Relaxed surfaces of Ru3PtTi4 (Pmmm)

Miller indices refer to the conventional cell with roughly a = 3.1 Å, b = 4.4 Å, c = 8.7 Å. A slab's termination, or an adsorbate's site, needn't be the most stable one. Unless it was free, the lattice is the bulk crystal's, which may come from another functional.

A (001) slab (1 Pt, 3 Ru and 4 Ti atoms), relaxed in RPBE with the first 4 atoms held:
8
Lattice="3.1588 0 0 0 4.4047 0 0 0 21.274" pbc="T T F"
Ti 1.579 0 6.114
Ru 0 2.202 6.287
Ru 0 0 8.295
Ti 1.579 2.202 8.295
Ti 1.579 0 10.442
Ru 0 2.202 10.546
Pt 0 0 12.565
Ti 1.579 2.202 12.76

A (001) slab (1 Pt, 3 Ru and 4 Ti atoms), relaxed in RPBE with the first 4 atoms held:
8
Lattice="3.1588 0 0 0 4.4047 0 0 0 21.274" pbc="T T F"
Ti 1.579 2.202 6.049
Pt 0 0 6.242
Ru 0 2.202 8.283
Ti 1.579 0 8.356
Ru 0 0 10.489
Ti 1.579 2.202 10.548
Ru 0 2.202 12.528
Ti 1.579 0 12.695

A (001) slab with CO added as an adsorbate (1 C, 1 O, 2 Pt, 6 Ru and 8 Ti atoms), relaxed in RPBE with the first 8 atoms held:
18
Lattice="3.1588 4.4047 0 -3.1588 4.4047 0 0 0 21.274" pbc="T T F"
Ti -1.579 2.202 6.049
Ti 1.579 2.202 6.049
Pt 0 0 6.242
Pt 0 4.405 6.242
Ru 0 2.202 8.283
Ru 0 6.607 8.283
Ti -1.579 4.405 8.356
Ti 1.579 4.405 8.356
Ru -0.001 0.049 10.519
Ru -0.001 4.352 10.519
Ti -1.545 6.605 10.519
Ti 1.544 6.605 10.52
Ru -0.003 6.603 12.5
Ru -0.003 2.203 12.697
Ti -1.58 4.403 12.717
Ti 1.576 4.403 12.717
C -0.008 2.173 14.591
O -0.013 2.156 15.763
